Relaxed structures from a DFT study of a single Cu adatom on Co(0001) with Pb in a quarter of its top layer

They can include metastable forms and reference structures, such as a clean host or a free molecule. Learned potentials proposed many of the starting structures, and made any amorphous part.

A clean slab (Co60Pb4, net moment 106.6 μB), relaxed in r2SCAN+rVV10 with the first 32 atoms held:
64
Lattice="9.8556 0 0 4.9278 8.5352 0 0 0 21.5" pbc="T T F"
Co 0 0 2
Co 2.464 0 2
Co 4.928 0 2
Co 7.392 0 2
Co 1.232 2.134 2
Co 3.696 2.134 2
Co 6.16 2.134 2
Co 8.624 2.134 2
Co 2.464 4.268 2
Co 4.928 4.268 2
Co 7.392 4.268 2
Co 9.856 4.268 2
Co 3.696 6.401 2
Co 6.16 6.401 2
Co 8.624 6.401 2
Co 11.088 6.401 2
Co 2.464 1.423 4.003
Co 4.928 1.423 4.003
Co 7.392 1.423 4.003
Co 9.856 1.423 4.003
Co 3.696 3.556 4.003
Co 6.16 3.556 4.003
Co 8.624 3.556 4.003
Co 11.088 3.556 4.003
Co 4.928 5.69 4.003
Co 7.392 5.69 4.003
Co 9.856 5.69 4.003
Co 12.319 5.69 4.003
Co 6.16 7.824 4.003
Co 8.624 7.824 4.003
Co 11.088 7.824 4.003
Co 13.551 7.824 4.003
Co 0 0 5.995
Co 2.464 0.029 6.038
Co 4.928 0 5.995
Co 7.392 0.029 6.038
Co 1.257 2.119 6.038
Co 3.67 2.119 6.038
Co 6.185 2.119 6.038
Co 8.598 2.119 6.038
Co 2.464 4.268 5.995
Co 4.928 4.297 6.038
Co 7.392 4.268 5.995
Co 9.856 4.297 6.038
Co 3.721 6.387 6.038
Co 6.134 6.387 6.038
Co 8.649 6.387 6.038
Co 11.062 6.387 6.038
Co 4.928 1.429 7.936
Co 9.856 1.429 7.936
Co 3.701 3.553 7.936
Co 6.154 3.553 7.936
Co 8.629 3.553 7.936
Co 11.082 3.553 7.936
Co 7.392 5.696 7.936
Co 12.32 5.696 7.936
Co 6.165 7.821 7.936
Co 8.618 7.821 7.936
Co 11.093 7.821 7.936
Co 13.546 7.821 7.936
Pb 2.464 1.423 9.219
Pb 7.392 1.423 9.219
Pb 4.928 5.69 9.219
Pb 9.856 5.69 9.219

A clean slab (Co60Pb4, net moment 103.6 μB), relaxed in RPBE with the first 32 atoms held:
64
Lattice="10.0624 0 0 5.0312 8.7143 0 0 0 21.9511" pbc="T T F"
Co 0 0 2.042
Co 2.516 0 2.042
Co 5.031 0 2.042
Co 7.547 0 2.042
Co 1.258 2.179 2.042
Co 3.773 2.179 2.042
Co 6.289 2.179 2.042
Co 8.805 2.179 2.042
Co 2.516 4.357 2.042
Co 5.031 4.357 2.042
Co 7.547 4.357 2.042
Co 10.062 4.357 2.042
Co 3.773 6.536 2.042
Co 6.289 6.536 2.042
Co 8.805 6.536 2.042
Co 11.32 6.536 2.042
Co 2.516 1.452 4.087
Co 5.031 1.452 4.087
Co 7.547 1.452 4.087
Co 10.062 1.452 4.087
Co 3.773 3.631 4.087
Co 6.289 3.631 4.087
Co 8.805 3.631 4.087
Co 11.32 3.631 4.087
Co 5.031 5.809 4.087
Co 7.547 5.809 4.087
Co 10.062 5.809 4.087
Co 12.578 5.809 4.087
Co 6.289 7.988 4.087
Co 8.805 7.988 4.087
Co 11.32 7.988 4.087
Co 13.836 7.988 4.087
Co 0 0 6.126
Co 5.031 0 6.126
Co 2.516 4.357 6.126
Co 7.547 4.357 6.126
Co 2.516 0.026 6.154
Co 7.547 0.026 6.154
Co 1.281 2.165 6.154
Co 3.751 2.165 6.154
Co 6.312 2.165 6.154
Co 8.782 2.165 6.154
Co 5.031 4.383 6.154
Co 10.062 4.383 6.154
Co 3.796 6.522 6.154
Co 6.266 6.522 6.154
Co 8.828 6.522 6.154
Co 11.297 6.522 6.154
Co 5.031 1.455 8.09
Co 10.062 1.455 8.09
Co 3.776 3.63 8.09
Co 6.287 3.63 8.09
Co 8.807 3.63 8.09
Co 11.318 3.63 8.09
Co 7.547 5.812 8.09
Co 12.578 5.812 8.09
Co 6.291 7.987 8.09
Co 8.802 7.987 8.09
Co 11.322 7.987 8.09
Co 13.834 7.987 8.09
Pb 2.516 1.452 9.358
Pb 7.547 1.452 9.358
Pb 5.031 5.809 9.358
Pb 10.062 5.809 9.358
